Relaxed structures: P21/m Ta2Se3(10-1) on I4/mmm In(001)

1 cell of Ta2Se3(10-1) on 3 of In(001), with [010] along [100]; the film is strained by +0.1% and −3.2% in the plane and +1.2% along its normal. The learned potential PET-MAD placed the film on the substrate, for up to three pairs of terminations. DFT then relaxed up to 6 Å on each side of the interface, with the rest of the substrate held and the rest of the film rigid, and the same atoms of each slab alone.

The interface (15 In, 12 Se and 8 Ta atoms), relaxed in r2SCAN+rVV10:
35
Lattice="3.307 0 0 0 9.921 0 0 0 34.56" pbc="T T F"
In 0.001 3.306 6.573
In 0.001 6.613 6.573
In 0.001 9.92 6.573
In 1.654 1.648 8.93
In 1.654 4.955 8.93
In 1.654 8.262 8.93
In 0 0 11.287
In 0 3.307 11.287
In 0 6.614 11.287
In 1.637 1.786 13.821
In 1.607 4.93 13.774
In 1.629 8.301 13.815
In 0.075 0.121 16.199
In 3.29 6.533 16.222
In 3.061 3.382 16.441
Se 1.381 1.391 18.945
Se 3.029 8.175 18.864
Se 1.379 5.21 19.301
Ta 3.031 3.297 19.724
Ta 3.032 0.11 20.616
Ta 1.374 7.55 20.738
Ta 1.379 4.354 21.793
Se 3.032 2.428 22.131
Se 1.378 9.422 22.444
Se 3.032 6.315 22.534
Se 1.38 4.17 24.876
Se 3.033 1.098 24.983
Se 1.381 8.115 25.232
Ta 3.034 6.165 25.539
Ta 3.033 2.98 26.673
Ta 1.378 0.48 26.802
Ta 1.376 7.206 27.583
Se 3.032 5.335 28.073
Se 3.034 9.072 28.438
Se 1.379 2.356 28.535

The strained slab of P21/m Ta2Se3(10-1) alone (12 Se and 8 Ta atoms), relaxed in r2SCAN+rVV10:
20
Lattice="3.307 0 0 0 9.921 0 0 0 23.04" pbc="T T F"
Se 3.025 8.192 6.622
Se 1.371 1.45 6.709
Se 1.372 5.188 7.137
Ta 3.025 3.29 7.631
Ta 3.025 0.117 8.376
Ta 1.372 7.581 8.512
Ta 1.371 4.367 9.654
Se 3.025 2.429 10.003
Se 1.371 9.457 10.215
Se 3.025 6.354 10.329
Se 1.371 4.2 12.684
Se 3.024 1.128 12.791
Se 1.372 8.145 13.04
Ta 3.025 6.195 13.346
Ta 3.024 3.01 14.481
Ta 1.369 0.51 14.609
Ta 1.367 7.236 15.39
Se 3.023 5.365 15.88
Se 3.025 9.102 16.245
Se 1.37 2.386 16.343
